Relaxed structures: P-3m1 Sc2C(0001) on P-421m BaS3(001)

15 cells of Sc2C(0001) on 3 of BaS3(001), with [11-20] along [110]; the film is strained by +1.3% and −2.5% in the plane and +0.3% along its normal. The learned potential PET-MAD placed the film on the substrate, for up to three pairs of terminations. DFT then relaxed up to 6 Å on each side of the interface, with the rest of the substrate held and the rest of the film rigid, and the same atoms of each slab alone.

The interface (30 Ba, 45 C, 90 S and 90 Sc atoms), relaxed in r2SCAN+rVV10:
255
Lattice="6.8689 6.8689 0 -13.7377 6.8689 0 0 0 50.4" pbc="T T F"
S -1.218 2.229 7.264
S -5.669 4.654 7.277
S 1.2 4.654 7.277
S -8.087 9.098 7.264
S -1.218 9.098 7.264
S -5.669 11.523 7.277
S -0.012 3.438 8.441
S -6.881 10.306 8.441
S -0.012 10.306 8.441
Ba -0.005 0.014 9.131
Ba -3.437 3.442 9.129
Ba 3.431 3.442 9.129
Ba -6.874 6.883 9.131
Ba -0.005 6.883 9.131
Ba -3.437 10.311 9.129
S -10.3 6.87 10
S -3.431 6.87 10
S 3.437 6.87 10
S -9.063 5.627 11.099
S -2.194 5.627 11.099
S 4.675 5.627 11.099
S -11.541 8.108 11.103
S -4.672 8.108 11.103
S 2.197 8.108 11.103
S -1.246 2.189 11.365
S -5.633 4.675 11.361
S 1.236 4.675 11.361
S -8.115 9.058 11.365
S -1.246 9.058 11.365
S -5.633 11.544 11.361
S -0.002 3.432 12.48
S -6.871 10.301 12.48
S -0.002 10.301 12.48
Ba 0 0 13.34
Ba -3.434 3.434 13.34
Ba 3.434 3.434 13.34
Ba -6.869 6.869 13.34
Ba 0 6.869 13.34
Ba -3.434 10.303 13.34
S -10.303 6.869 14.204
S -3.434 6.869 14.204
S 3.434 6.869 14.204
S -9.072 5.638 15.327
S -2.204 5.638 15.327
S 4.665 5.638 15.327
S -11.534 8.1 15.327
S -4.665 8.1 15.327
S 2.204 8.1 15.327
S -1.231 2.204 15.517
S -5.638 4.665 15.517
S 1.231 4.665 15.517
S -8.1 9.072 15.517
S -1.231 9.073 15.517
S -5.638 11.534 15.517
S -6.869 3.434 16.64
S 0 3.434 16.64
S -6.869 10.303 16.64
Ba 0 0 17.504
Ba -3.434 3.434 17.504
Ba 3.434 3.434 17.504
Ba -6.869 6.869 17.504
Ba 0 6.869 17.504
Ba -3.434 10.303 17.504
S -10.303 6.869 18.368
S -3.434 6.869 18.368
S 3.434 6.869 18.368
S -9.072 5.638 19.49
S -2.204 5.638 19.49
S 4.665 5.638 19.49
S -11.534 8.1 19.49
S -4.665 8.1 19.49
S 2.204 8.1 19.49
S -1.231 2.204 19.681
S -5.638 4.665 19.681
S 1.231 4.665 19.681
S -8.1 9.072 19.681
S -1.231 9.073 19.681
S -5.638 11.534 19.681
S -6.869 3.434 20.804
S 0 3.434 20.804
S -6.869 10.303 20.804
Ba 0 0 21.668
Ba -3.434 3.434 21.668
Ba 3.434 3.434 21.668
Ba -6.869 6.869 21.668
Ba 0 6.869 21.668
Ba -3.434 10.303 21.668
S -10.314 6.883 22.517
S 3.363 6.887 22.522
S -3.401 6.886 22.564
S 4.567 5.577 23.598
S -9.049 5.666 23.627
S -2.164 5.676 23.722
S -11.555 8.066 23.691
S -4.61 8.14 23.689
S 2.205 8.108 23.733
S -1.26 2.195 23.767
S -8.139 9.056 23.789
S -5.612 11.54 23.759
S -5.586 4.685 23.861
S 1.234 4.654 23.877
S -1.2 9.102 23.927
S -0.028 3.389 24.935
S -6.88 10.32 24.858
S -6.806 3.469 25.035
Ba 6.543 6.735 25.706
Ba -6.748 6.92 25.826
Ba -10.36 10.232 25.829
Ba -3.304 3.561 25.91
Ba 0.041 6.869 25.924
Ba -3.327 10.488 25.864
S -2.142 1.328 27.839
S -9.052 6.132 27.805
S -5.443 5.035 27.883
S 2.379 5.498 27.859
S -12.211 7.298 27.903
S -5.113 8.784 27.891
S -1.369 9.191 27.885
S -7.936 11.322 27.868
S -1.234 4.875 27.963
Sc -7.82 4.65 29.568
Sc -11.021 5.703 29.634
Sc 6.35 6.55 29.567
Sc 4.022 4.306 29.695
Sc 3.155 7.38 29.689
Sc -8.751 7.827 29.744
Sc -3.272 9.205 29.746
Sc -6.499 10.183 29.672
Sc 1.755 1.926 29.833
Sc -1.474 2.877 29.763
Sc 0.794 5.135 29.785
Sc -5.506 6.953 29.759
Sc -4.66 3.801 29.873
Sc -2.338 6.015 29.911
Sc -0.133 8.358 29.866
C -2.81 11.095 30.821
C -6.005 12.03 30.826
C -0.072 1.486 30.923
C 4.51 6.071 30.893
C -7.381 6.509 30.878
C 1.28 6.966 30.933
C -10.572 7.431 30.942
C -8.309 9.707 30.886
C -3.278 2.383 30.956
C -6.487 3.309 30.966
C 2.205 3.783 30.956
C -4.188 5.591 31.038
C -1.911 7.876 31.029
C -1.013 4.683 31.132
C -5.081 8.781 31.059
Sc -4.654 10.672 32.123
Sc -7.837 11.573 32.126
Sc -1.89 0.998 32.177
Sc 0.383 3.301 32.242
Sc -6.07 5.155 32.226
Sc 2.692 5.607 32.204
Sc -9.217 6.031 32.151
Sc -12.442 6.949 32.169
Sc -6.941 8.36 32.177
Sc 1.765 8.783 32.213
Sc -10.118 9.283 32.178
Sc -1.48 9.769 32.21
Sc -2.83 4.189 32.301
Sc -0.514 6.514 32.296
Sc -3.756 7.449 32.277
Sc -0.007 1.412 35.209
Sc -3.213 2.328 35.209
Sc -6.418 3.244 35.209
Sc 2.282 3.702 35.209
Sc -0.923 4.618 35.209
Sc -4.129 5.534 35.209
Sc 4.572 5.991 35.209
Sc -7.334 6.449 35.209
Sc 1.366 6.907 35.209
Sc -10.54 7.365 35.209
Sc -1.839 7.823 35.209
Sc -5.045 8.739 35.209
Sc -8.25 9.655 35.209
Sc -2.755 11.029 35.209
Sc -5.96 11.944 35.209
C -1.84 0.954 36.449
C 0.449 3.244 36.449
C -2.756 4.16 36.449
C -5.962 5.076 36.449
C 2.739 5.534 36.449
C -9.167 5.991 36.449
C -0.467 6.449 36.449
C -12.373 6.907 36.449
C -3.672 7.365 36.449
C -6.877 8.281 36.449
C 1.823 8.739 36.449
C -10.083 9.197 36.449
C -1.382 9.655 36.449
C -4.588 10.571 36.449
C -7.793 11.486 36.449
Sc 1.821 1.872 37.688
Sc -1.384 2.788 37.688
Sc -4.59 3.704 37.688
Sc 4.111 4.162 37.688
Sc -7.795 4.62 37.688
Sc 0.905 5.078 37.688
Sc -11.001 5.536 37.688
Sc -2.3 5.994 37.688
Sc 6.401 6.452 37.688
Sc -5.505 6.91 37.688
Sc 3.195 7.368 37.688
Sc -8.711 7.825 37.688
Sc -0.01 8.283 37.688
Sc -3.216 9.199 37.688
Sc -6.421 10.115 37.688
Sc -0.039 1.431 40.709
Sc -3.245 2.347 40.709
Sc -6.45 3.263 40.709
Sc 2.25 3.721 40.709
Sc -0.955 4.637 40.709
Sc -4.16 5.553 40.709
Sc 4.54 6.01 40.709
Sc -7.366 6.468 40.709
Sc 1.335 6.926 40.709
Sc -10.571 7.384 40.709
Sc -1.871 7.842 40.709
Sc -5.076 8.758 40.709
Sc -8.282 9.674 40.709
Sc -2.787 11.048 40.709
Sc -5.992 11.963 40.709
C -1.873 0.971 41.982
C 0.416 3.26 41.982
C -2.789 4.176 41.982
C -5.995 5.092 41.982
C 2.706 5.55 41.982
C -9.2 6.008 41.982
C -0.5 6.466 41.982
C -12.406 6.924 41.982
C -3.705 7.382 41.982
C -6.911 8.298 41.982
C 1.79 8.755 41.982
C -10.116 9.213 41.982
C -1.415 9.671 41.982
C -4.621 10.587 41.982
C -7.826 11.503 41.982
Sc 1.788 1.892 43.156
Sc -1.418 2.808 43.156
Sc -4.623 3.724 43.156
Sc 4.077 4.182 43.156
Sc -7.829 4.64 43.156
Sc 0.872 5.098 43.156
Sc -11.034 5.556 43.156
Sc -2.334 6.014 43.156
Sc 6.367 6.472 43.156
Sc -5.539 6.929 43.156
Sc 3.161 7.387 43.156
Sc -8.745 7.845 43.156
Sc -0.044 8.303 43.156
Sc -3.249 9.219 43.156
Sc -6.455 10.135 43.156

The strained slab of P-3m1 Sc2C(0001) alone (45 C and 90 Sc atoms), relaxed in r2SCAN+rVV10:
135
Lattice="6.8689 6.8689 0 -13.7377 6.8689 0 0 0 26.88" pbc="T T F"
Sc -1.139 2.967 6.759
Sc -4.344 3.883 6.759
Sc -7.55 4.799 6.759
Sc 1.151 5.257 6.759
Sc -10.755 5.715 6.759
Sc -2.055 6.173 6.759
Sc -5.26 7.089 6.759
Sc 3.44 7.547 6.759
Sc -8.466 8.005 6.759
Sc 0.235 8.463 6.759
Sc -11.671 8.92 6.759
Sc -2.971 9.378 6.759
Sc -6.176 10.294 6.759
Sc -9.382 11.21 6.759
Sc -7.092 13.5 6.759
C 0.226 1.603 7.866
C -2.979 2.519 7.866
C -6.185 3.435 7.866
C 2.516 3.893 7.866
C -0.69 4.809 7.866
C -3.895 5.724 7.866
C 4.805 6.182 7.866
C -7.101 6.64 7.866
C 1.6 7.098 7.866
C -10.306 7.556 7.866
C -1.605 8.014 7.866
C -4.811 8.93 7.866
C -8.016 9.846 7.866
C -2.521 11.22 7.866
C -5.727 12.135 7.866
Sc -1.599 1.143 9.197
Sc 0.691 3.433 9.197
Sc -2.514 4.348 9.197
Sc -5.72 5.264 9.197
Sc 2.981 5.722 9.197
Sc -8.925 6.18 9.197
Sc -0.225 6.638 9.197
Sc -12.131 7.096 9.197
Sc -3.43 7.554 9.197
Sc -6.636 8.47 9.197
Sc 2.065 8.928 9.197
Sc -9.841 9.386 9.197
Sc -1.141 9.844 9.197
Sc -4.346 10.759 9.197
Sc -7.552 11.675 9.197
Sc 0.32 1.582 12.17
Sc -2.885 2.498 12.17
Sc -6.09 3.414 12.17
Sc 2.61 3.872 12.17
Sc -0.595 4.788 12.17
Sc -3.801 5.704 12.17
Sc 4.9 6.162 12.17
Sc -7.006 6.619 12.17
Sc 1.694 7.077 12.17
Sc -10.212 7.535 12.17
Sc -1.511 7.993 12.17
Sc -4.717 8.909 12.17
Sc -7.922 9.825 12.17
Sc -2.427 11.199 12.17
Sc -5.633 12.114 12.17
C -1.512 1.124 13.41
C 0.777 3.414 13.41
C -2.428 4.33 13.41
C -5.634 5.246 13.41
C 3.067 5.704 13.41
C -8.839 6.162 13.41
C -0.139 6.619 13.41
C -12.045 7.077 13.41
C -3.344 7.535 13.41
C -6.55 8.451 13.41
C 2.151 8.909 13.41
C -9.755 9.367 13.41
C -1.054 9.825 13.41
C -4.26 10.741 13.41
C -7.465 11.657 13.41
Sc -1.056 2.958 14.649
Sc -4.262 3.874 14.649
Sc -7.467 4.79 14.649
Sc 1.233 5.248 14.649
Sc -10.673 5.706 14.649
Sc -1.972 6.164 14.649
Sc -5.178 7.08 14.649
Sc 3.523 7.538 14.649
Sc -8.383 7.995 14.649
Sc 0.318 8.453 14.649
Sc -11.588 8.911 14.649
Sc -2.888 9.369 14.649
Sc -6.093 10.285 14.649
Sc -9.299 11.201 14.649
Sc -7.009 13.491 14.649
Sc 0.289 1.601 17.671
Sc -2.917 2.517 17.671
Sc -6.122 3.433 17.671
Sc 2.578 3.891 17.671
Sc -0.627 4.807 17.671
Sc -3.833 5.723 17.671
Sc 4.868 6.181 17.671
Sc -7.038 6.638 17.671
Sc 1.662 7.096 17.671
Sc -10.244 7.554 17.671
Sc -1.543 8.012 17.671
Sc -4.748 8.928 17.671
Sc -7.954 9.844 17.671
Sc -2.459 11.218 17.671
Sc -5.664 12.133 17.671
C -1.545 1.141 18.944
C 0.744 3.431 18.944
C -2.461 4.346 18.944
C -5.667 5.262 18.944
C 3.034 5.72 18.944
C -8.872 6.178 18.944
C -0.172 6.636 18.944
C -12.078 7.094 18.944
C -3.377 7.552 18.944
C -6.583 8.468 18.944
C 2.118 8.926 18.944
C -9.788 9.383 18.944
C -1.088 9.842 18.944
C -4.293 10.757 18.944
C -7.498 11.673 18.944
Sc -1.09 2.978 20.117
Sc -4.295 3.894 20.117
Sc -7.501 4.81 20.117
Sc 1.2 5.268 20.117
Sc -10.706 5.726 20.117
Sc -2.006 6.184 20.117
Sc -5.211 7.099 20.117
Sc 3.489 7.558 20.117
Sc -8.417 8.015 20.117
Sc 0.284 8.473 20.117
Sc -11.622 8.931 20.117
Sc -2.922 9.389 20.117
Sc -6.127 10.305 20.117
Sc -9.333 11.221 20.117
Sc -7.043 13.511 20.117
